Relaxed point defects in Bi3SbTe6 (P21/m)

Each is one defect in a periodic cell, named by the atoms that it adds and removes. Nearby atoms may have rearranged, and its site needn't be the most stable one. Unless it was free, the lattice is the bulk crystal's, which may come from another functional.

One interstitial Ca atom (Bi18CaSb6Te36, charge +4), relaxed in r2SCAN+rVV10:
61
Lattice="13.0187 0 -0.0185 0 13.0211 0 -4.3224 0 12.6018" pbc="T T T"
Sb 10.295 9.541 0.123
Sb 10.562 5.512 0.215
Sb 10.719 1.295 0.35
Te 4.729 9.755 0.888
Te 4.715 1.34 0.954
Te 4.726 5.551 0.998
Te 12.135 7.657 1.419
Te 12.187 3.468 1.469
Bi 7.077 12.072 1.71
Bi 6.959 3.414 1.809
Bi 6.885 7.646 1.827
Te -0.484 12.393 1.821
Te 8.976 1.219 2.631
Te 8.983 5.554 2.605
Te 8.986 9.906 2.599
Ca 3.577 12.038 2.597
Te 1.351 1.135 3.071
Te 1.923 5.284 3.373
Te 1.879 9.581 3.375
Bi -0.909 5.342 4.335
Bi -0.942 9.655 4.283
Bi -1.272 1.038 4.682
Te 5.631 7.519 4.8
Te 5.557 3.192 4.863
Te 5.616 11.89 4.899
Bi 2.639 7.431 5.481
Bi 2.598 3.271 5.655
Bi 2.542 11.733 5.896
Te 9.044 5.321 6.213
Te 9.056 9.656 6.227
Te 8.992 0.996 6.296
Te -0.44 7.543 6.313
Te -0.525 11.77 6.402
Te -0.486 3.294 6.468
Bi 6.055 5.33 7.03
Bi 6.077 9.648 7.082
Bi 5.943 1.052 7.156
Te 3.005 5.299 7.766
Te 3.034 9.56 7.805
Te 2.973 1.002 7.864
Bi 9.557 7.446 8.228
Bi 9.492 3.189 8.266
Bi 9.479 11.777 8.26
Te 6.744 7.532 9.226
Te 6.679 11.844 9.242
Te 6.675 3.217 9.26
Te -0.234 12.061 9.911
Te -0.319 3.318 10.035
Te -0.278 7.689 9.969
Bi 1.755 9.901 10.831
Bi 1.786 1.156 10.891
Bi 1.597 5.418 10.882
Te -3.567 5.46 11.031
Te -3.589 1.123 11.053
Te -3.607 9.801 11.067
Te 3.997 7.721 11.644
Te 3.968 12.033 11.614
Te 3.955 3.343 11.698
Sb -2.002 11.928 12.11
Sb -2.043 3.249 12.334
Sb -1.975 7.609 12.254

One interstitial Ca atom (Bi18CaSb6Te36), relaxed in r2SCAN+rVV10:
61
Lattice="13.0187 0 -0.0185 0 13.0211 0 -4.3224 0 12.6018" pbc="T T T"
Sb 10.646 1.207 0.298
Sb 10.577 5.476 0.346
Sb 10.599 9.738 0.315
Te 4.8 1.065 0.963
Te 4.787 9.767 0.957
Te 4.8 5.407 1.077
Ca 2.511 11.964 1.468
Te 12.229 11.962 1.507
Te 12.213 3.299 1.604
Te 12.198 7.57 1.634
Bi 6.966 3.255 1.837
Bi 6.945 7.578 1.834
Bi 6.983 11.913 1.765
Te 8.995 1.056 2.628
Te 8.966 5.415 2.701
Te 8.991 9.76 2.675
Te 1.916 1.211 3.471
Te 1.943 5.447 3.459
Te 1.939 9.683 3.48
Bi -0.951 1.177 4.29
Bi -0.923 9.745 4.286
Bi -0.875 5.484 4.401
Te 5.514 3.236 4.746
Te 5.55 7.643 4.769
Te 5.547 11.945 4.766
Bi 2.603 3.361 5.692
Bi 2.619 7.539 5.707
Bi 2.577 11.962 5.655
Te 9.019 1.294 6.12
Te 9.07 5.437 6.219
Te 9.075 9.619 6.218
Te -0.545 11.964 6.234
Te -0.468 3.255 6.397
Te -0.449 7.654 6.411
Bi 6.062 5.436 6.922
Bi 6.026 1.115 6.996
Bi 6.046 9.778 7.001
Te 3.055 1.113 7.824
Te 3.071 9.784 7.819
Te 3.078 5.442 7.882
Bi 9.514 11.978 8.062
Bi 9.453 3.279 8.29
Bi 9.441 7.563 8.361
Te 6.605 3.317 9.133
Te 6.583 7.533 9.128
Te 6.773 11.953 9.187
Te 0.201 11.942 9.663
Te -0.191 3.23 10.071
Te -0.248 7.582 10.097
Bi 1.911 1.087 10.906
Bi 1.86 9.74 10.894
Te -3.652 1.466 11.024
Bi 1.746 5.416 10.979
Sb -2.322 11.84 10.981
Te -3.735 9.225 11.102
Te -3.474 5.361 11.197
Te 4.075 3.29 11.737
Te 4.073 11.888 11.685
Te 4.081 7.564 11.753
Sb -1.9 3.223 12.376
Sb -1.94 7.468 12.415

One interstitial Ca atom (Bi18CaSb6Te36, charge +1, atomic moments summing to 0.6 μB), relaxed in r2SCAN+rVV10:
61
Lattice="13.0187 0 -0.0185 0 13.0211 0 -4.3224 0 12.6018" pbc="T T T"
Sb 10.602 1.209 0.301
Sb 10.582 5.501 0.278
Sb 10.61 9.785 0.281
Te 4.799 9.739 0.95
Te 4.789 1.154 0.95
Te 4.756 5.443 1.075
Te 12.226 3.322 1.515
Te 12.237 7.604 1.501
Te 12.294 11.97 1.48
Bi 6.948 3.301 1.834
Bi 6.941 7.589 1.824
Bi 6.967 11.948 1.755
Ca 2.799 11.957 1.889
Te 8.983 1.091 2.639
Te 8.998 5.447 2.639
Te 8.996 9.797 2.625
Te 1.923 1.288 3.537
Te 1.992 5.433 3.494
Te 1.933 9.583 3.538
Bi -0.941 1.145 4.246
Bi -0.934 9.741 4.239
Bi -0.85 5.446 4.319
Te 5.532 3.224 4.817
Te 5.538 7.599 4.822
Te 5.486 11.925 4.766
Bi 2.529 11.939 5.732
Bi 2.611 3.366 5.765
Bi 2.607 7.496 5.766
Te 9.023 1.075 6.202
Te 9.029 5.383 6.157
Te 9.02 9.7 6.19
Te -0.58 11.945 6.215
Te -0.517 3.252 6.346
Te -0.516 7.623 6.349
Bi 6.012 1.072 7.031
Bi 6.06 5.412 7.001
Bi 6.014 9.749 7.025
Te 3.039 1.082 7.861
Te 3.044 9.774 7.861
Te 3.096 5.426 7.971
Bi 9.498 3.232 8.211
Bi 9.495 7.539 8.206
Bi 9.495 11.885 8.17
Te 6.668 3.26 9.164
Te 6.667 7.548 9.163
Te 6.744 11.912 9.231
Te 0.017 11.959 9.715
Te -0.189 3.276 10.003
Te -0.201 7.595 10.01
Bi 1.867 1.109 10.878
Te -3.627 1.359 10.931
Te -3.634 9.422 10.926
Bi 1.847 9.779 10.871
Te -3.511 5.388 11.04
Bi 1.737 5.442 10.98
Sb -2.188 11.893 11.447
Te 4.038 3.274 11.737
Te 4.04 7.613 11.733
Te 4.035 11.939 11.679
Sb -1.944 3.25 12.265
Sb -1.966 7.491 12.266

One interstitial Ca atom (Bi48CaSb16Te96, charge +2), relaxed in r2SCAN+rVV10:
161
Lattice="0 17.3614 0 -8.6963 8.6807 -12.5833 -17.3411 8.6807 12.6204" pbc="T T T"
Te -9.572 11.923 -11.11
Te -9.576 16.263 -11.078
Te -9.575 20.6 -11.109
Te -9.557 24.945 -11.125
Te -6.669 9.741 -9.276
Te -6.846 13.932 -9.267
Te -6.846 18.602 -9.275
Te -6.667 22.791 -9.277
Bi -9.489 9.749 -8.428
Bi -9.488 22.801 -8.429
Bi -9.626 14.086 -8.337
Bi -9.625 18.468 -8.346
Bi -6.038 7.582 -7.097
Bi -6.047 11.841 -7.057
Bi -6.047 20.684 -7.059
Bi -6.16 16.265 -6.744
Te -9.132 7.58 -6.392
Te -9.151 11.884 -6.364
Te -9.15 20.637 -6.37
Te -9.191 16.267 -6.329
Te -12.612 14.141 -6.153
Te -12.612 18.456 -6.154
Te -12.611 22.806 -6.169
Te -12.611 27.152 -6.175
Bi -15.7 14.123 -5.43
Bi -15.697 18.468 -5.43
Bi -15.655 22.808 -5.428
Bi -15.657 27.146 -5.434
Te -18.733 14.084 -4.855
Te -18.731 18.428 -4.852
Te -18.723 22.768 -4.864
Te -18.725 27.109 -4.869
Te -5.688 5.428 -4.829
Te -5.685 9.726 -4.828
Te -5.704 14.037 -4.796
Te -5.705 18.483 -4.794
Bi -12.22 11.946 -4.15
Bi -12.193 24.972 -4.166
Bi -12.255 16.286 -4.108
Bi -12.219 20.627 -4.147
Te -15.021 11.953 -3.248
Te -15.059 16.289 -3.24
Te -15.019 20.629 -3.245
Te -14.988 24.976 -3.248
Te -21.897 24.98 -2.774
Te -8.896 7.623 -2.688
Te -8.905 11.971 -2.679
Te -21.927 16.306 -2.689
Te -21.917 20.643 -2.702
Te -8.904 20.634 -2.674
Te -21.917 29.327 -2.702
Te -8.925 16.303 -2.648
Bi -19.838 22.802 -1.901
Bi -19.842 27.153 -1.902
Bi -6.9 5.436 -1.762
Bi -6.9 9.796 -1.762
Bi -19.905 14.134 -1.781
Bi -19.901 18.465 -1.778
Bi -6.919 14.143 -1.709
Bi -6.917 18.451 -1.705
Te -12.166 9.788 -1.452
Te -12.166 22.805 -1.452
Te -12.186 14.123 -1.438
Te -12.185 18.465 -1.436
Te -17.71 24.966 -0.962
Te -17.776 16.283 -0.863
Te -17.771 20.624 -0.864
Te -17.774 29.302 -0.866
Te -4.766 7.602 -0.842
Te -4.765 11.949 -0.848
Te -4.773 16.283 -0.838
Te -4.762 20.616 -0.849
Sb -23.601 24.976 -0.527
Sb -10.496 7.619 -0.338
Sb -10.502 11.96 -0.33
Sb -23.535 16.299 -0.345
Sb -10.534 16.296 -0.302
Sb -23.484 20.634 -0.332
Sb -10.503 20.637 -0.326
Sb -23.477 29.321 -0.327
Sb -15.505 14.103 0.34
Sb -15.509 18.417 0.342
Sb -15.442 22.754 0.317
Sb -15.454 27.131 0.322
Sb -2.57 5.421 0.4
Sb -2.577 9.739 0.398
Sb -2.551 14.078 0.374
Sb -2.552 18.445 0.371
Te -21.212 22.702 0.836
Te -21.23 27.202 0.83
Te -8.291 5.418 0.905
Te -8.29 9.773 0.907
Te -21.284 14.096 0.902
Te -8.3 14.111 0.946
Te -8.303 18.438 0.947
Te -21.285 18.456 0.905
Te -13.838 11.933 1.468
Te -13.846 16.263 1.47
Te -13.843 20.592 1.471
Te -13.823 24.945 1.459
Bi -18.925 24.94 1.73
Bi -6.176 7.581 1.828
Bi -6.159 11.934 1.835
Bi -19.146 16.261 1.816
Bi -19.12 20.565 1.829
Bi -6.157 20.592 1.832
Bi -19.129 29.31 1.825
Bi -6.141 16.263 1.852
Ca -22.389 24.942 2.597
Te -17.104 14.104 2.698
Te -4.126 14.085 2.739
Te -17.098 18.4 2.707
Te -4.125 18.427 2.739
Te -17.064 22.749 2.674
Te -17.067 27.128 2.681
Te -4.161 5.407 2.753
Te -4.163 9.742 2.753
Te -11.002 9.759 3.298
Te -11.026 14.093 3.299
Te -11.03 18.437 3.298
Te -11 22.783 3.295
Bi -13.8 9.75 4.192
Bi -13.833 14.09 4.191
Bi -13.834 18.447 4.202
Bi -13.798 22.791 4.188
Te -7.323 7.621 4.912
Te -7.325 11.964 4.912
Te -20.348 16.299 4.908
Te -7.33 16.299 4.912
Te -20.366 20.639 4.908
Te -7.321 20.639 4.908
Te -20.319 24.984 4.92
Te -20.362 29.322 4.908
Bi -10.354 7.585 5.496
Bi -10.361 11.908 5.48
Bi -10.375 16.263 5.454
Bi -10.358 20.622 5.471
Te -13.452 7.578 6.213
Te -13.453 11.912 6.209
Te -13.462 16.255 6.197
Te -13.445 20.61 6.209
Te -16.941 14.116 6.381
Te -16.932 18.476 6.385
Te -16.946 22.819 6.403
Te -16.946 27.132 6.403
Bi -19.999 14.128 7.141
Bi -19.994 18.459 7.143
Bi -19.979 22.776 7.163
Bi -19.977 27.172 7.164
Bi -16.527 11.94 8.399
Bi -16.561 16.284 8.381
Bi -16.528 20.638 8.399
Bi -16.561 24.966 8.453
Te -19.324 11.954 9.337
Te -19.346 16.291 9.328
Te -19.327 20.634 9.337
Te -19.362 24.969 9.34
Te -16.5 9.787 11.148
Te -16.538 14.105 11.125
Te -16.53 18.483 11.136
Te -16.499 22.801 11.15
